Relaxed surfaces of FeNi2AsGe2 (Pnma)

Miller indices refer to the conventional cell with roughly a = 16.2 Å, b = 3.4 Å, c = 5.9 Å. A slab's termination, or an adsorbate's site, needn't be the most stable one. Unless it was free, the lattice is the bulk crystal's, which may come from another functional.

A (301) slab (16 As, 16 Fe, 32 Ge and 32 Ni atoms), relaxed in r2SCAN:
96
Lattice="3.4112 0 0 0 23.9938 0 0 0 29.1836" pbc="T T F"
Ge 0.853 10.39 7.081
Ge 0.853 18.482 7.057
As 0.853 2.261 7.204
Ge 0.853 7.188 7.47
As 0.853 14.857 7.614
Ge 0.853 23.024 7.614
Fe 2.558 16.683 7.782
Ni 2.558 0.734 7.911
Ni 2.558 8.792 7.907
Fe 0.853 4.81 7.992
Ni 0.853 12.59 8.025
Ni 0.853 20.697 8.017
Fe 2.558 6.312 9.208
Ni 2.558 22.43 9.34
Ni 2.558 14.393 9.353
As 2.558 20.099 9.421
Ni 0.853 2.289 9.522
Ni 0.853 10.341 9.464
Ge 2.558 12.027 9.491
Fe 0.853 18.364 9.47
Ge 2.558 3.93 9.581
Ge 2.558 0.706 10.197
As 2.558 8.774 10.151
Ge 2.558 16.694 10.166
As 0.853 6.574 11.032
Ge 0.853 14.607 11.019
Ge 0.853 22.632 11.014
Ge 0.853 3.347 11.741
Ge 0.853 11.321 11.697
Ni 2.558 5.039 11.796
Fe 0.853 8.958 11.844
Ni 2.558 13.014 11.757
Ni 0.853 16.958 11.849
As 0.853 19.283 11.773
Fe 2.558 20.996 11.789
Ni 0.853 0.991 11.853
Ni 2.558 2.776 13.391
Ni 0.853 6.699 13.398
Fe 2.558 10.749 13.405
Ni 0.853 14.728 13.379
Ni 2.558 18.726 13.392
Fe 0.853 22.732 13.393
As 2.558 0.454 13.46
Ge 2.558 8.379 13.521
Ge 2.558 16.394 13.495
Ge 2.558 5.121 14.132
As 2.558 13.151 14.076
Ge 2.558 21.084 14.145
Ge 0.853 3.019 15.038
As 0.853 10.952 15.108
Ge 0.853 18.983 15.051
Ge 0.853 7.709 15.688
Ge 0.853 15.725 15.662
As 0.853 23.65 15.723
Fe 2.558 1.372 15.791
Ni 0.853 5.377 15.792
Ni 2.558 9.376 15.804
Fe 0.853 13.354 15.779
Ni 2.558 17.405 15.786
Ni 0.853 21.328 15.793
Ni 2.558 7.146 17.335
Fe 2.558 15.145 17.34
Ni 2.558 23.112 17.331
Fe 0.853 3.108 17.395
As 2.558 4.821 17.41
Ni 0.853 11.09 17.427
Ni 0.853 19.064 17.388
Ge 2.558 20.756 17.443
Ge 2.558 12.782 17.487
Ge 2.558 1.472 18.169
Ge 2.558 9.496 18.165
As 2.558 17.529 18.152
Ge 0.853 7.41 19.018
As 0.853 15.33 19.033
Ge 0.853 23.398 18.987
Ge 0.853 20.173 19.602
Fe 2.558 5.74 19.714
Ge 0.853 12.077 19.693
Ni 2.558 13.763 19.72
Ni 2.558 21.814 19.662
Ni 0.853 1.673 19.843
As 0.853 4.005 19.763
Ni 0.853 9.711 19.831
Fe 0.853 17.791 19.976
Ni 2.558 3.407 21.167
Ni 2.558 11.513 21.159
Fe 2.558 19.293 21.192
Ni 0.853 15.312 21.277
Ni 0.853 23.37 21.273
Fe 0.853 7.421 21.402
Ge 2.558 1.079 21.57
As 2.558 9.247 21.57
Ge 2.558 16.915 21.714
As 2.558 21.842 21.98
Ge 2.558 5.622 22.126
Ge 2.558 13.714 22.103

A (101) slab (8 As, 8 Fe, 16 Ge and 16 Ni atoms), relaxed in r2SCAN:
48
Lattice="3.4112 0 0 0 17.2018 0 0 0 25.5859" pbc="T T F"
As 2.558 12.952 7.136
Ni 0.853 0.122 7.492
Ni 0.853 14.57 7.567
As 0.853 2.31 8.018
Ge 2.558 16.021 8.243
Ge 0.853 5.743 8.849
Fe 0.853 12.243 8.75
Fe 2.558 3.713 9.113
Ge 2.558 7.833 9.099
Ni 2.558 0.991 9.306
Ni 0.853 9.533 9.4
Ge 0.853 14.375 9.911
Ge 2.558 10.975 10.088
Ni 2.558 15.841 10.735
Ge 0.853 0.386 10.838
Ni 0.853 7.235 10.825
Fe 0.853 4.482 10.965
Ge 2.558 2.577 11.145
Fe 2.558 13.099 11.153
Ge 0.853 9.361 11.746
As 2.558 5.954 11.883
Ni 2.558 10.778 12.611
Ni 0.853 2.131 12.702
As 0.853 12.473 12.721
Ni 2.558 8.039 12.883
As 2.558 14.9 12.865
Ni 0.853 16.595 12.975
As 0.853 4.215 13.703
Ge 2.558 0.811 13.84
Ge 0.853 7.593 14.44
Fe 0.853 14.273 14.432
Fe 2.558 5.687 14.622
Ge 2.558 9.784 14.748
Ni 2.558 2.936 14.763
Ni 0.853 11.53 14.85
Ge 0.853 16.397 15.498
Ge 2.558 12.997 15.673
Ni 2.558 0.637 16.186
Ni 0.853 9.179 16.278
Ge 0.853 2.336 16.488
Fe 0.853 6.457 16.472
Ge 2.558 4.426 16.739
Fe 2.558 15.128 16.835
Ge 0.853 11.351 17.343
As 2.558 7.86 17.567
Ni 2.558 12.801 18.018
Ni 2.558 10.049 18.095
As 0.853 14.419 18.45

A (001) slab (16 As, 16 Fe, 32 Ge and 32 Ni atoms), relaxed in r2SCAN:
96
Lattice="3.4112 0 0 0 32.3039 0 0 0 25.0227" pbc="T T F"
As 0.853 14.906 6.946
As 0.853 31.058 6.946
Ge 0.853 4.293 7.115
Ge 0.853 9.873 7.066
Ge 0.853 20.445 7.115
Ge 0.853 26.025 7.066
Fe 2.558 8.223 7.824
Fe 2.558 24.375 7.824
Ni 2.558 2.818 7.934
Ni 2.558 13.507 7.865
Ni 2.558 18.97 7.934
Ni 2.558 29.659 7.865
Fe 2.558 16.134 8.23
Fe 2.558 32.286 8.23
Ni 2.558 5.368 8.425
Ni 2.558 10.768 8.435
Ni 2.558 21.52 8.425
Ni 2.558 26.92 8.435
As 0.853 6.897 8.947
As 0.853 23.049 8.947
Ge 0.853 1.664 9.027
Ge 0.853 12.375 8.979
Ge 0.853 17.816 9.027
Ge 0.853 28.526 8.979
Ge 2.558 14.5 10.009
Ge 2.558 30.652 10.009
Ge 2.558 3.76 10.087
As 2.558 9.219 10.098
Ge 2.558 19.912 10.087
As 2.558 25.371 10.098
Ni 0.853 5.349 10.75
Fe 0.853 16.144 10.741
Ni 0.853 21.501 10.75
Fe 0.853 32.296 10.741
Ni 0.853 10.799 10.753
Ni 0.853 26.951 10.753
Ni 0.853 2.658 11.343
Fe 0.853 8.051 11.326
Ni 0.853 13.435 11.31
Ni 0.853 18.81 11.343
Fe 0.853 24.203 11.326
Ni 0.853 29.587 11.31
As 2.558 1.107 12.036
Ge 2.558 6.402 12.032
Ge 2.558 11.841 12.026
As 2.558 17.259 12.036
Ge 2.558 22.554 12.032
Ge 2.558 27.993 12.026
Ge 0.853 4.316 12.997
Ge 0.853 9.755 12.991
As 0.853 15.049 12.987
Ge 0.853 20.468 12.997
Ge 0.853 25.907 12.991
As 0.853 31.201 12.987
Ni 2.558 2.722 13.713
Fe 2.558 8.106 13.697
Ni 2.558 13.498 13.679
Ni 2.558 18.874 13.713
Fe 2.558 24.258 13.697
Ni 2.558 29.65 13.679
Fe 2.558 0.012 14.282
Ni 2.558 5.357 14.27
Ni 2.558 10.808 14.273
Fe 2.558 16.164 14.282
Ni 2.558 21.509 14.27
Ni 2.558 26.96 14.273
As 0.853 6.938 14.924
Ge 0.853 12.397 14.936
As 0.853 23.09 14.924
Ge 0.853 28.549 14.936
Ge 0.853 1.657 15.013
Ge 0.853 17.809 15.013
Ge 2.558 3.782 16.044
Ge 2.558 14.493 15.996
Ge 2.558 19.934 16.044
Ge 2.558 30.645 15.996
As 2.558 9.26 16.076
As 2.558 25.412 16.076
Ni 0.853 5.389 16.588
Ni 0.853 10.789 16.598
Ni 0.853 21.541 16.588
Ni 0.853 26.941 16.598
Fe 0.853 0.023 16.792
Fe 0.853 16.175 16.792
Ni 0.853 13.339 17.089
Ni 0.853 29.491 17.089
Ni 0.853 2.65 17.158
Fe 0.853 7.933 17.199
Ni 0.853 18.802 17.158
Fe 0.853 24.085 17.199
Ge 2.558 11.864 17.908
Ge 2.558 28.016 17.908
Ge 2.558 6.283 17.956
Ge 2.558 22.435 17.956
As 2.558 1.251 18.077
As 2.558 17.403 18.077
